Relaxed structures from a DFT study of Sb on Al's site in Al7BN8 (Cm)

They can include metastable forms and reference structures, such as a clean host or a free molecule. Learned potentials proposed many of the starting structures, and made any amorphous part.

A periodic cell (Al41B6N48Sb), relaxed in r2SCAN:
96
Lattice="9.7657 0 0.0055 4.8829 -9.1373 0.0027 -0.0177 0 -10.5579" pbc="T T T"
Al 4.999 -0.005 -10.55
N 12.892 -6.072 -10.542
N 8.014 -3.033 -10.54
Al 9.892 -3.03 -10.523
N 3.134 -0.009 -10.54
N 5.597 -7.584 -9.769
Al 7.47 -7.626 -9.657
N 10.301 -7.571 -9.661
Al 12.159 -7.537 -9.689
Al 7.356 -4.521 -9.65
Al 2.474 -4.579 -9.644
N 10.36 -4.58 -9.626
N 5.473 -4.529 -9.64
Al 2.498 -1.482 -9.625
N 5.498 -1.54 -9.644
Al 7.373 -1.549 -9.644
N 10.381 -1.482 -9.622
Sb 4.765 -7.897 -7.939
Al 4.908 -4.59 -7.868
Al 9.78 -4.521 -7.854
Al 4.988 -1.524 -7.856
N 7.947 -7.751 -7.794
Al 9.863 -7.603 -7.84
N 12.492 -7.272 -7.802
N 2.997 -4.643 -7.801
N 7.872 -4.466 -7.804
N 7.864 -1.725 -7.785
Al 9.787 -1.503 -7.844
N 3.098 -1.411 -7.793
Al 12.281 -9.133 -7.02
N 5.492 -6.17 -7.034
Al 7.379 -6.13 -6.992
N 10.485 -6.014 -6.983
B 12.09 -5.995 -7.017
N 5.683 -3.083 -7.011
B 7.307 -3.069 -7.009
Al 2.48 -3.013 -6.978
N 10.399 -3.024 -6.996
N 5.558 -0.001 -6.994
N 1.044 -0.151 -6.867
B 2.57 -0.067 -6.929
N 12.724 -6.061 -5.387
N 7.861 -3.053 -5.397
Al 9.814 -9.133 -5.261
N 12.93 -9.123 -5.278
Al 4.85 -6.1 -5.273
N 7.983 -6.092 -5.252
N 3.126 -3.035 -5.252
Al 5.001 -3.042 -5.262
Al 9.759 -3.044 -5.274
N 3.065 -0.004 -5.341
Al 9.857 -6.072 -5.235
Al 0.162 -0.027 -5.206
N 5.504 -7.589 -4.357
Al 7.392 -7.587 -4.355
N 10.392 -7.619 -4.354
Al 12.266 -7.625 -4.38
N 5.487 -4.598 -4.379
Al 7.367 -4.595 -4.37
Al 2.482 -4.523 -4.364
N 5.523 -1.504 -4.357
Al 7.397 -1.491 -4.381
N 10.368 -4.533 -4.343
Al 2.513 -1.553 -4.348
N 10.391 -1.568 -4.32
Al 4.96 -7.619 -2.581
Al 9.847 -7.592 -2.578
Al 9.839 -4.562 -2.572
Al 4.955 -4.54 -2.599
Al 4.968 -1.525 -2.584
Al 9.844 -1.512 -2.56
N 12.809 -7.731 -2.527
N 7.928 -7.478 -2.511
N 7.922 -4.682 -2.527
N 3.043 -4.426 -2.524
N 3.05 -1.643 -2.511
N 7.929 -1.383 -2.524
N 5.711 -6.07 -1.766
N 5.547 -9.131 -1.718
Al 7.389 -9.132 -1.696
N 10.597 -9.126 -1.743
B 12.224 -9.125 -1.729
B 7.347 -6.073 -1.728
N 10.435 -6.076 -1.72
Al 12.274 -6.075 -1.718
B 2.464 -3.031 -1.71
N 5.549 -3.038 -1.72
Al 7.389 -3.034 -1.707
N 10.596 -3.037 -1.718
N 12.741 -9.11 -0.121
N 7.878 -6.056 -0.14
N 2.987 -3.034 -0.119
Al 9.758 -6.054 -0.014
Al 5.022 -6.04 -0.029
Al 4.883 -3.029 -0.005
Al 9.761 -0.001 -0.005

A periodic cell (Al41B6N48Sb, charge -2), relaxed in r2SCAN:
96
Lattice="9.7657 0 0.0055 4.8829 -9.1373 0.0027 -0.0177 0 -10.5579" pbc="T T T"
Al 14.594 -9.131 -10.471
Al 5.011 -6.079 -10.528
N 12.905 -6.106 -10.545
Al 9.896 -3.052 -10.523
N 8.022 -3.031 -10.525
N 3.132 -0.015 -10.524
N 10.337 -7.604 -9.685
Al 12.225 -7.625 -9.651
N 5.531 -1.544 -9.653
N 5.562 -7.6 -9.636
Al 7.441 -7.643 -9.597
Al 2.49 -4.618 -9.638
N 10.372 -4.606 -9.632
N 5.486 -4.526 -9.641
Al 7.369 -4.526 -9.635
Al 2.511 -1.504 -9.621
Al 7.428 -1.492 -9.606
N 10.401 -1.525 -9.627
Al 9.933 -7.594 -7.852
Al 4.931 -4.548 -7.861
Al 9.789 -4.53 -7.855
Al 5.032 -1.525 -7.863
Al 9.792 -1.528 -7.853
N 8.001 -7.732 -7.789
N 12.391 -7.169 -7.846
N 3.01 -4.608 -7.805
N 7.907 -4.47 -7.808
N 3.161 -1.448 -7.813
Sb 4.663 -7.856 -7.732
N 7.876 -1.813 -7.732
Al 7.435 -0.022 -7.067
Al 7.411 -6.12 -6.988
N 5.589 -5.986 -6.999
N 10.478 -5.989 -6.959
B 12.09 -5.964 -7.029
N 5.699 -3.06 -6.997
B 7.327 -3.094 -7.001
N 10.408 -3.057 -6.987
Al 2.483 -3.005 -6.98
N 5.578 -0.007 -6.999
N 1.114 -0.318 -6.887
B 2.574 -0.167 -6.929
N 12.734 -6.062 -5.378
N 7.866 -3.095 -5.367
Al 5.004 -9.13 -5.302
Al 4.871 -6.125 -5.309
Al 5 -3.066 -5.258
Al 9.764 -3.043 -5.265
N 3.092 -0.03 -5.336
Al 4.956 -0.013 -5.272
N 7.984 -0.042 -5.251
N 8.003 -6.109 -5.227
Al 9.865 -6.073 -5.224
N 3.121 -3.039 -5.244
Al 7.4 -7.616 -4.364
N 10.394 -7.627 -4.356
Al 12.272 -7.644 -4.401
Al 7.361 -4.623 -4.353
Al 2.496 -4.538 -4.358
Al 2.493 -1.551 -4.352
N 5.511 -1.533 -4.351
Al 7.383 -1.534 -4.373
N 5.523 -7.608 -4.348
N 5.481 -4.615 -4.348
N 10.381 -4.534 -4.326
N 10.375 -1.54 -4.323
N 12.812 -7.736 -2.557
Al 4.961 -7.64 -2.577
Al 9.849 -7.611 -2.584
Al 4.958 -4.567 -2.576
Al 9.842 -4.574 -2.564
Al 4.955 -1.544 -2.588
Al 9.84 -1.504 -2.556
N 7.931 -7.501 -2.507
N 7.924 -4.701 -2.505
N 3.045 -4.44 -2.511
N 3.039 -1.655 -2.506
N 7.927 -1.42 -2.538
N 5.695 -0.011 -1.768
B 7.35 -0.018 -1.753
N 5.537 -9.135 -1.668
N 5.713 -6.097 -1.729
B 7.351 -6.094 -1.704
N 10.437 -6.094 -1.72
Al 12.281 -6.106 -1.71
B 2.468 -3.05 -1.704
N 5.55 -3.051 -1.717
Al 7.392 -3.042 -1.69
N 10.596 -3.047 -1.718
Al 2.495 -0.005 -1.678
N 7.845 -0.001 -0.254
N 7.88 -6.08 -0.125
N 3.002 -3.054 -0.12
Al 9.772 -6.095 -0.005
Al 4.903 -3.034 0.003
Al 5.025 -0.016 0.003

A periodic cell (Al41B6N48Sb, charge -1, atomic moments summing to 0.5 μB), relaxed in r2SCAN:
96
Lattice="9.7657 0 0.0055 4.8829 -9.1373 0.0027 -0.0177 0 -10.5579" pbc="T T T"
Al 5.011 -6.072 -10.544
N 12.901 -6.088 -10.546
N 8.021 -3.047 -10.532
Al 9.897 -3.048 -10.523
N 3.131 -0.017 -10.528
Al 4.999 -0.016 -10.549
Al 9.735 0 -10.508
N 5.57 -7.602 -9.674
N 10.318 -7.592 -9.678
Al 12.187 -7.568 -9.681
Al 7.447 -7.643 -9.618
Al 2.485 -4.602 -9.641
N 10.369 -4.599 -9.629
N 5.483 -4.533 -9.638
Al 7.364 -4.534 -9.638
Al 2.506 -1.499 -9.619
N 5.516 -1.548 -9.648
Al 7.397 -1.547 -9.631
N 10.393 -1.512 -9.622
Al 4.925 -4.572 -7.863
Al 9.789 -4.529 -7.853
Al 5.019 -1.529 -7.856
Sb 4.717 -7.877 -7.79
N 7.986 -7.74 -7.793
Al 9.901 -7.603 -7.848
N 12.433 -7.231 -7.844
N 3.008 -4.636 -7.803
N 7.895 -4.468 -7.803
N 7.871 -1.767 -7.764
Al 9.796 -1.521 -7.846
N 3.14 -1.44 -7.8
N 5.555 -6.068 -7.011
Al 7.406 -6.129 -6.989
N 10.485 -6.007 -6.971
B 12.091 -5.995 -7.037
N 5.696 -3.075 -7
B 7.322 -3.08 -7.007
Al 2.487 -3.019 -6.978
N 10.409 -3.046 -6.989
N 5.576 -0.007 -6.993
Al 7.427 -0.005 -7.025
N 1.098 -0.25 -6.881
B 2.581 -0.138 -6.924
N 12.734 -6.074 -5.38
N 7.868 -3.078 -5.378
Al 4.866 -6.12 -5.289
Al 5.005 -3.061 -5.255
Al 9.766 -3.046 -5.267
Al 0.142 -0.013 -5.26
N 3.087 -0.026 -5.339
Al 4.952 -0.011 -5.264
N 8 -6.107 -5.237
Al 9.868 -6.079 -5.228
N 3.128 -3.046 -5.246
N 8.012 -0.024 -5.247
Al 7.402 -7.61 -4.358
Al 12.273 -7.642 -4.379
N 5.489 -4.614 -4.359
Al 7.369 -4.617 -4.359
Al 2.494 -4.54 -4.362
Al 7.392 -1.521 -4.365
N 5.519 -7.606 -4.349
N 10.397 -7.629 -4.35
N 10.379 -4.537 -4.334
Al 2.507 -1.558 -4.348
N 10.387 -1.555 -4.319
N 5.52 -1.527 -4.348
Al 4.965 -7.636 -2.575
Al 9.851 -7.607 -2.577
Al 4.961 -4.562 -2.583
Al 9.844 -4.574 -2.569
Al 4.964 -1.541 -2.581
Al 9.846 -1.511 -2.554
N 12.815 -7.739 -2.531
N 7.933 -7.498 -2.506
N 7.925 -4.7 -2.513
N 3.048 -4.438 -2.517
N 3.047 -1.655 -2.506
N 7.931 -1.409 -2.518
N 5.714 -6.092 -1.738
B 7.351 -6.091 -1.712
N 10.438 -6.089 -1.718
Al 12.279 -6.093 -1.713
N 5.552 -3.052 -1.715
B 2.469 -3.048 -1.708
Al 7.393 -3.048 -1.697
N 10.599 -3.047 -1.719
N 0.66 0 -1.686
Al 2.502 -0.006 -1.686
N 5.707 -0.007 -1.75
B 7.349 -0.011 -1.721
N 12.735 -9.132 -0.169
N 7.877 -6.079 -0.127
N 2.996 -3.049 -0.118
Al 9.764 -6.08 -0.009
Al 4.894 -3.04 0.002

A periodic cell (Al41B6N48Sb, charge +1, atomic moments summing to 0.7 μB), relaxed in r2SCAN:
96
Lattice="9.7657 0 0.0055 4.8829 -9.1373 0.0027 -0.0177 0 -10.5579" pbc="T T T"
N 12.899 -6.089 -10.53
N 8.019 -3.035 -10.532
Al 9.897 -3.038 -10.523
N 3.134 -0.015 -10.544
Al 5.001 -0.014 -10.548
N 5.587 -7.609 -9.759
Al 7.479 -7.633 -9.666
Al 12.164 -7.563 -9.704
N 10.306 -7.581 -9.647
Al 2.485 -4.591 -9.643
N 10.374 -4.585 -9.623
N 5.485 -4.538 -9.632
Al 7.37 -4.523 -9.645
Al 7.375 -1.551 -9.644
Al 2.499 -1.489 -9.633
N 5.5 -1.545 -9.635
N 10.379 -1.479 -9.618
Sb 4.852 -7.768 -7.893
Al 4.932 -4.557 -7.865
Al 9.812 -4.546 -7.854
Al 9.811 -1.573 -7.851
Al 4.975 -1.522 -7.857
N 7.921 -7.752 -7.79
Al 9.843 -7.617 -7.841
N 12.556 -7.379 -7.802
N 3.022 -4.678 -7.792
N 7.9 -4.45 -7.797
N 7.9 -1.676 -7.789
N 3.076 -1.409 -7.791
N 5.535 -6.105 -6.996
Al 7.414 -6.101 -6.979
N 10.532 -6.056 -6.985
B 12.141 -6.017 -6.978
N 5.701 -3.063 -7.003
B 7.326 -3.061 -6.986
N 10.422 -3.056 -6.983
Al 2.497 -3.035 -6.97
B 2.553 -0.058 -6.953
N 5.528 -0.004 -6.986
Al 7.351 -0.026 -6.983
N 0.97 -0.148 -6.899
N 12.737 -6.076 -5.4
N 7.866 -3.05 -5.398
N 3.029 -0.009 -5.369
N 12.917 -9.129 -5.271
Al 9.765 -3.059 -5.267
Al 4.907 -0.003 -5.255
Al 4.864 -6.084 -5.244
N 8.002 -6.093 -5.247
Al 9.876 -6.086 -5.227
N 3.136 -3.046 -5.249
Al 5.01 -3.04 -5.25
Al 0.14 -0.034 -5.189
N 5.505 -7.591 -4.365
Al 7.393 -7.588 -4.355
Al 12.264 -7.637 -4.366
N 5.502 -4.591 -4.366
Al 7.383 -4.597 -4.358
Al 2.491 -4.527 -4.355
N 5.52 -1.503 -4.351
Al 7.393 -1.494 -4.366
N 10.391 -7.634 -4.349
N 10.381 -4.545 -4.34
Al 2.513 -1.563 -4.348
N 10.394 -1.576 -4.329
Al 4.968 -7.622 -2.582
Al 9.852 -7.597 -2.57
Al 9.85 -4.573 -2.566
Al 4.966 -4.54 -2.588
Al 4.973 -1.533 -2.576
Al 9.851 -1.523 -2.562
N 12.819 -7.735 -2.524
N 7.934 -7.482 -2.514
N 7.933 -4.69 -2.518
N 3.053 -4.432 -2.516
N 3.056 -1.65 -2.511
N 7.936 -1.386 -2.519
N 5.719 -6.08 -1.76
N 10.604 -9.133 -1.736
B 12.227 -9.134 -1.733
B 7.352 -6.078 -1.731
N 10.444 -6.086 -1.71
Al 12.282 -6.081 -1.71
B 2.468 -3.039 -1.713
N 5.558 -3.042 -1.71
Al 7.397 -3.04 -1.701
N 10.605 -3.044 -1.717
N 0.673 0.001 -1.73
Al 2.514 0 -1.708
N 12.751 -9.12 -0.115
N 7.879 -6.065 -0.132
N 2.992 -3.042 -0.112
Al 9.766 -6.059 -0.009
Al 5.026 -6.043 -0.027
Al 4.89 -3.035 0
Al 9.764 -0.019 -0.028

A periodic cell (Al41B6N48Sb, charge +2), relaxed in r2SCAN:
96
Lattice="9.7657 0 0.0055 4.8829 -9.1373 0.0027 -0.0177 0 -10.5579" pbc="T T T"
Al 5 -6.092 -10.542
N 12.893 -6.073 -10.54
N 8.011 -3.069 -10.544
Al 9.884 -3.051 -10.541
N 3.051 -0.003 -10.53
Sb 5.046 -0.004 -10.547
N 5.445 -7.649 -9.633
Al 7.309 -7.608 -9.614
N 10.411 -7.498 -9.586
Al 12.341 -7.545 -9.61
Al 2.483 -4.6 -9.634
N 5.491 -4.559 -9.628
N 10.373 -4.583 -9.625
Al 7.367 -4.542 -9.631
N 5.528 -1.644 -9.588
Al 7.458 -1.598 -9.613
Al 2.427 -1.536 -9.617
N 10.331 -1.493 -9.632
N 7.914 -7.739 -7.81
Al 4.953 -7.607 -7.832
Al 9.816 -7.6 -7.787
N 12.806 -7.489 -7.779
N 3.035 -4.703 -7.799
Al 4.948 -4.596 -7.85
Al 9.831 -4.546 -7.847
N 7.918 -4.439 -7.796
N 7.924 -1.654 -7.782
Al 4.933 -1.542 -7.789
Al 9.836 -1.535 -7.831
N 3.031 -1.403 -7.812
N 5.546 -6.097 -6.987
Al 7.379 -6.08 -6.972
N 10.591 -6.079 -7.011
B 12.222 -6.083 -6.982
Al 2.496 -3.062 -6.975
N 5.708 -3.063 -7.014
B 7.34 -3.059 -6.985
N 10.428 -3.045 -6.986
N 0.826 -0.003 -7.014
B 2.442 -0.002 -6.994
N 5.538 -0.002 -7.015
Al 7.382 -0.002 -6.978
N 12.746 -6.088 -5.396
N 7.864 -3.054 -5.399
N 2.98 -0.002 -5.416
Al 4.879 -6.092 -5.275
N 8.025 -6.095 -5.254
Al 9.901 -6.077 -5.255
Al 5.017 -3.065 -5.26
Al 9.762 -3.051 -5.273
N 3.143 -3.047 -5.257
Al 0.125 -0.002 -5.257
Al 4.877 -0.003 -5.288
N 8.017 -0.003 -5.259
N 5.495 -7.593 -4.359
Al 7.369 -7.584 -4.386
N 10.39 -7.641 -4.383
Al 12.272 -7.646 -4.378
N 5.503 -4.6 -4.353
Al 7.382 -4.608 -4.365
Al 2.499 -4.534 -4.368
Al 2.486 -1.558 -4.389
N 5.506 -1.502 -4.386
Al 7.387 -1.496 -4.38
N 10.377 -1.549 -4.357
N 10.386 -4.542 -4.349
Al 4.926 -1.596 -2.653
Al 4.964 -7.622 -2.587
Al 9.809 -7.546 -2.649
Al 4.961 -4.565 -2.585
Al 9.843 -4.577 -2.582
Al 9.848 -1.52 -2.584
N 12.812 -7.753 -2.517
N 7.915 -7.494 -2.522
N 7.924 -4.704 -2.513
N 3.042 -4.439 -2.516
N 3.032 -1.647 -2.526
N 7.93 -1.389 -2.52
N 5.72 -0.003 -1.859
Al 2.465 -0.002 -1.756
B 7.418 -0.003 -1.775
N 5.71 -6.093 -1.734
B 7.329 -6.083 -1.726
N 10.426 -6.104 -1.71
Al 12.271 -6.092 -1.705
B 2.447 -3.059 -1.729
N 5.544 -3.038 -1.713
Al 7.389 -3.05 -1.707
N 10.594 -3.05 -1.732
N 0.643 -0.002 -1.709
N 7.861 -6.106 -0.112
N 2.979 -3.038 -0.116
N 7.808 -0.002 -0.12
Al 9.744 -6.02 -0.014
Al 4.862 -3.122 -0.017
Al 9.742 -0.003 0

A periodic cell (Al41B6N48Sb), relaxed in r2SCAN:
96
Lattice="9.7657 0 0.0055 4.8829 -9.1373 0.0027 -0.0177 0 -10.5579" pbc="T T T"
Al 4.985 -6.101 -10.519
Al 9.743 -6.064 -10.546
N 12.877 -6.101 -10.516
Al 4.859 -3.074 -10.549
N 7.995 -3.037 -10.519
Al 9.869 -3.036 -10.516
Al 9.685 0 -10.459
N 2.945 -0.001 -10.41
N 7.855 -0.001 -10.224
N 5.454 -7.61 -9.583
Al 7.307 -7.613 -9.567
Al 2.479 -4.599 -9.64
N 5.484 -4.557 -9.634
N 10.367 -4.579 -9.632
Al 7.362 -4.54 -9.638
Al 2.425 -1.526 -9.569
N 10.338 -1.526 -9.58
N 10.375 -7.48 -9.506
Al 12.285 -7.543 -9.504
N 5.491 -1.656 -9.513
Al 7.402 -1.595 -9.509
Al 4.941 -4.589 -7.856
Al 9.824 -4.548 -7.853
Al 4.93 -7.591 -7.809
Al 9.8 -7.597 -7.764
N 3.029 -4.678 -7.799
N 7.913 -4.461 -7.797
Al 4.918 -1.54 -7.768
Al 9.813 -1.545 -7.806
N 7.896 -7.732 -7.746
N 12.789 -7.425 -7.69
N 7.906 -1.714 -7.694
N 3.016 -1.407 -7.749
N 5.686 -9.136 -6.992
N 5.53 -6.08 -6.965
Al 7.363 -6.077 -6.951
B 12.221 -6.074 -6.955
N 10.579 -6.05 -6.996
Al 2.48 -3.062 -6.953
N 5.697 -3.086 -6.999
B 7.339 -3.065 -6.958
N 10.414 -3.056 -6.962
B 2.435 -0.001 -6.966
N 5.536 0 -7.001
Al 7.376 -0.001 -6.988
N 12.749 -6.054 -5.378
N 7.868 -3.086 -5.382
N 2.983 -0.002 -5.39
Al 9.867 -6.029 -5.271
Al 4.984 -3.108 -5.274
Al 4.881 0 -5.284
N 8.009 -0.001 -5.262
Al 4.879 -6.097 -5.249
N 8 -6.076 -5.23
N 3.118 -3.062 -5.233
Al 9.763 -3.041 -5.246
Al 0.122 0.001 -5.24
N 10.352 -7.577 -4.456
N 5.47 -1.56 -4.459
N 5.523 -7.596 -4.352
Al 7.39 -7.589 -4.364
Al 12.232 -7.617 -4.436
Al 2.506 -1.55 -4.366
Al 7.35 -1.523 -4.439
N 5.491 -4.608 -4.32
Al 7.37 -4.603 -4.328
Al 2.487 -4.535 -4.33
N 10.375 -4.53 -4.318
N 10.404 -1.54 -4.349
Al 9.836 -7.58 -2.673
Al 4.954 -1.559 -2.677
N 12.884 -7.711 -2.628
Al 5.007 -7.624 -2.575
Al 4.96 -4.555 -2.55
Al 9.891 -1.513 -2.572
N 8.003 -1.43 -2.63
N 7.923 -7.511 -2.501
N 7.925 -4.692 -2.482
Al 9.844 -4.583 -2.548
N 3.042 -4.449 -2.485
N 3.041 -1.63 -2.505
N 5.954 -0.001 -2.4
B 7.351 -0.004 -2.403
N 5.717 -6.086 -1.712
B 7.341 -6.079 -1.682
N 10.434 -6.126 -1.708
Al 12.281 -6.135 -1.692
B 2.458 -3.061 -1.685
N 5.551 -3.012 -1.71
Al 7.397 -3.006 -1.694
N 10.599 -3.05 -1.71
N 0.624 0 -1.654
Al 2.471 -0.002 -1.646
Sb 9.951 -9.134 -0.07
N 7.87 -6.101 -0.099
N 2.987 -3.039 -0.102

A periodic cell (Al41B6N48Sb, charge -2), relaxed in r2SCAN:
96
Lattice="9.7657 0 0.0055 4.8829 -9.1373 0.0027 -0.0177 0 -10.5579" pbc="T T T"
Al 4.963 -6.089 -10.528
N 12.855 -6.122 -10.513
Al 9.846 -3.065 -10.523
N 7.973 -3.035 -10.517
N 2.945 -0.009 -10.45
Al 9.743 -0.008 -10.501
N 7.92 -0.01 -10.208
N 5.459 -7.602 -9.606
Al 7.312 -7.61 -9.621
Al 2.465 -4.622 -9.634
N 10.352 -4.605 -9.625
N 5.469 -4.549 -9.628
Al 7.349 -4.535 -9.631
N 10.343 -1.551 -9.604
Al 2.43 -1.546 -9.624
Al 12.281 -7.571 -9.515
N 10.371 -7.514 -9.532
N 5.49 -1.639 -9.541
Al 7.4 -1.586 -9.52
Al 4.934 -4.59 -7.851
N 7.892 -7.731 -7.798
Al 4.926 -7.598 -7.834
Al 9.796 -7.621 -7.779
N 3.021 -4.698 -7.789
Al 9.816 -4.565 -7.849
N 7.904 -4.46 -7.787
Al 9.81 -1.555 -7.832
Al 4.915 -1.531 -7.786
N 3.015 -1.433 -7.805
N 12.784 -7.437 -7.697
N 7.9 -1.717 -7.701
N 5.53 -6.089 -6.976
Al 7.366 -6.099 -6.954
N 10.573 -6.069 -6.998
B 12.226 -6.085 -6.952
Al 2.482 -3.057 -6.957
N 5.691 -3.082 -7.002
B 7.342 -3.068 -6.955
N 10.412 -3.064 -6.974
N 0.786 -0.006 -7.038
B 2.432 -0.003 -7.02
N 5.525 -0.008 -6.975
Al 7.367 -0.009 -6.969
N 2.959 -0.008 -5.527
N 12.758 -6.068 -5.382
N 7.874 -3.087 -5.387
Al 9.873 -6.054 -5.258
Al 4.991 -3.099 -5.262
Al 0.152 -0.008 -5.253
N 8.031 -0.01 -5.259
Al 4.893 -6.114 -5.248
N 8.007 -6.094 -5.234
N 3.125 -3.058 -5.238
Al 9.775 -3.04 -5.245
Al 4.838 -0.008 -5.22
N 5.564 -7.607 -4.377
N 10.379 -7.584 -4.441
Al 12.246 -7.635 -4.405
N 5.497 -1.57 -4.443
Al 7.365 -1.522 -4.404
N 10.445 -1.546 -4.375
Al 7.451 -7.649 -4.328
N 5.49 -4.613 -4.33
Al 7.371 -4.612 -4.327
Al 2.489 -4.541 -4.329
N 10.374 -4.539 -4.326
Al 2.566 -1.504 -4.33
Al 9.725 -7.764 -2.671
Al 4.841 -1.391 -2.673
N 12.991 -7.711 -2.635
Al 5.112 -7.608 -2.578
Al 9.817 -4.645 -2.553
Al 4.935 -4.509 -2.556
Al 9.997 -1.548 -2.575
N 8.111 -1.446 -2.633
N 7.906 -4.624 -2.489
N 3.026 -4.532 -2.49
N 7.817 -7.286 -2.44
N 2.933 -1.871 -2.446
B 7.51 -0.009 -2.396
N 6.137 -0.01 -2.344
Al 2.63 -0.01 -1.799
N 10.407 -6.212 -1.734
Al 12.267 -6.199 -1.707
N 5.679 -6.018 -1.701
B 7.31 -6.01 -1.7
B 2.426 -3.148 -1.7
N 10.563 -3.136 -1.695
Al 7.382 -2.955 -1.711
N 5.524 -2.943 -1.737
N 0.715 -0.008 -1.683
Sb 5.048 -0.004 -0.168
N 7.863 -6.063 -0.077
N 2.981 -3.094 -0.082
Al 9.751 -6.084 -0.011
Al 4.868 -3.07 -0.015

A periodic cell (Al41B6N48Sb, charge -4), relaxed in r2SCAN:
96
Lattice="9.7657 0 0.0055 4.8829 -9.1373 0.0027 -0.0177 0 -10.5579" pbc="T T T"
Al 4.879 -3.093 -10.55
Al 14.608 -9.129 -10.46
Al 9.723 -6.076 -10.549
N 7.975 -3.108 -10.488
Al 9.842 -3.041 -10.507
N 7.781 -9.067 -10.352
N 7.897 -0.05 -10.256
Al 2.496 -4.601 -9.704
N 10.387 -4.576 -9.658
N 5.482 -7.602 -9.592
Al 12.313 -7.568 -9.603
N 10.401 -7.524 -9.55
N 5.51 -4.575 -9.644
N 10.329 -1.533 -9.564
Al 7.383 -7.437 -9.472
Al 7.431 -4.717 -9.546
N 5.498 -1.658 -9.509
Al 7.41 -1.621 -9.505
Al 2.418 -1.491 -9.527
N 3.052 -4.686 -7.876
Al 4.974 -4.596 -7.867
Al 9.747 -4.607 -7.889
Al 4.966 -7.6 -7.82
Al 9.715 -7.563 -7.818
N 12.811 -7.448 -7.787
Al 9.795 -1.566 -7.788
Al 4.909 -1.528 -7.761
N 7.872 -4.24 -7.687
N 7.895 -1.631 -7.676
N 3.011 -1.482 -7.717
N 7.854 -7.958 -7.635
Al 7.437 -6.081 -7.155
B 12.251 -6.094 -7.055
N 10.405 -9.107 -7.008
Al 12.25 -9.072 -6.966
N 5.564 -6.087 -6.973
N 10.595 -6.07 -7.037
N 5.668 -3.054 -6.991
N 10.406 -3.099 -6.976
N 0.778 -0.047 -6.97
Al 2.477 -3.141 -6.942
B 7.355 -2.995 -6.93
B 2.445 -0.08 -6.919
N 12.757 -6.064 -5.597
N 7.885 -3.028 -5.356
Al 9.782 -9.129 -5.274
N 8.025 -6.085 -5.323
Al 9.904 -6.049 -5.298
Al 4.959 -3.109 -5.28
N 2.994 -0.067 -5.339
N 12.87 -9.087 -5.219
Al 4.86 -6.094 -5.246
N 3.096 -3.132 -5.196
Al 9.785 -3.064 -5.244
Al 0.096 -0.014 -5.231
N 5.459 -1.57 -4.458
N 5.533 -7.616 -4.376
Al 7.402 -7.595 -4.423
N 10.401 -7.581 -4.447
N 5.527 -4.588 -4.361
Al 7.395 -4.604 -4.399
Al 7.341 -1.498 -4.412
Al 12.326 -7.461 -4.325
N 10.405 -4.553 -4.33
Al 2.502 -1.598 -4.327
N 10.394 -1.553 -4.332
Al 2.566 -4.715 -4.237
Al 9.875 -7.6 -2.677
Al 4.927 -1.604 -2.669
Al 4.94 -7.591 -2.606
N 7.949 -7.515 -2.579
N 7.957 -4.696 -2.569
Al 4.861 -4.629 -2.609
Al 9.886 -4.589 -2.558
N 7.982 -1.525 -2.606
Al 9.868 -1.504 -2.552
N 12.87 -7.953 -2.508
N 3.03 -1.558 -2.473
N 2.993 -4.207 -2.371
N 5.92 -0.079 -2.362
B 7.33 -0.131 -2.324
Al 12.361 -6.116 -1.91
N 5.739 -6.096 -1.754
B 7.381 -6.089 -1.787
N 5.517 -9.117 -1.667
N 10.469 -6.136 -1.72
N 5.538 -3.073 -1.727
Al 7.386 -3.104 -1.688
N 10.568 -3.012 -1.683
Al 7.357 -9.068 -1.63
B 2.461 -2.97 -1.638
N 7.883 -6.106 -0.33
N 12.915 -6.101 -0.057
N 2.997 -2.97 -0.054
Sb 5.01 -0.016 -0.088
Al 5.033 -6.108 0.002
